Relaxed structures from a DFT study of gaseous TiCl(OMe)3; name: chlorotrimethoxotitanium

They can include metastable forms and fragments. An ion may have rearranged or come apart. Learned potentials proposed many of the starting structures.

The neutral form of TiCl(OMe)3 (3 C, 1 Cl, 9 H, 3 O and 1 Ti atoms, singlet), relaxed in ωB97X-D3(BJ):
17
pbc="F F F"
Ti 0.599 0.59 -0.333
Cl 2.086 2.038 -1.18
C -2.063 0.682 -1.734
O -0.719 0.34 -1.49
H -2.119 1.389 -2.577
H -2.516 1.15 -0.843
H -2.635 -0.224 -1.992
C 1.501 -2.273 -0.512
O 1.385 -0.963 -0.007
H 2.512 -2.425 -0.924
H 0.759 -2.454 -1.308
H 1.337 -3 0.301
C -0.022 1.02 2.573
O -0.071 1.222 1.18
H 0.486 1.871 3.055
H 0.525 0.093 2.816
H -1.047 0.945 2.974

The cation of TiCl(OMe)3 (3 C, 1 Cl, 9 H, 3 O and 1 Ti atoms, charge +1, doublet), relaxed in ωB97X-D3(BJ):
17
pbc="F F F"
Ti 0.341 0.277 -0.315
Cl 1.749 1.611 -1.307
C -2.493 0.209 -1.611
O -1.255 0.401 -0.933
H -2.441 0.713 -2.587
H -3.293 0.654 -1.002
H -2.674 -0.867 -1.743
C 1.222 -2.714 -0.307
O 0.93 -1.326 -0.164
H 2.071 -2.824 -0.998
H 0.337 -3.234 -0.7
H 1.488 -3.115 0.681
C 0.817 2.114 2.174
O 0.24 1.021 1.592
H 1.572 1.691 2.892
H 0.084 2.588 2.861
H 1.305 2.8 1.467

The anion of TiCl(OMe)3 (3 C, 1 Cl, 9 H, 3 O and 1 Ti atoms, charge -1, doublet), relaxed in ωB97X-D3(BJ):
17
pbc="F F F"
Ti 0.455 -0.162 0.539
Cl 2.244 0.874 -0.642
C -1.189 0.638 -1.848
O -1.062 0.042 -0.598
H -0.232 1.055 -2.222
H -1.926 1.471 -1.827
H -1.553 -0.088 -2.608
C 0.902 -2.928 -0.364
O 0.812 -2.004 0.675
H 0.076 -2.813 -1.097
H 0.854 -3.966 0.026
H 1.856 -2.83 -0.924
C -0.256 2.175 2.177
O 0.138 0.84 2.099
H 0.549 2.865 1.849
H -0.52 2.447 3.22
H -1.146 2.382 1.546
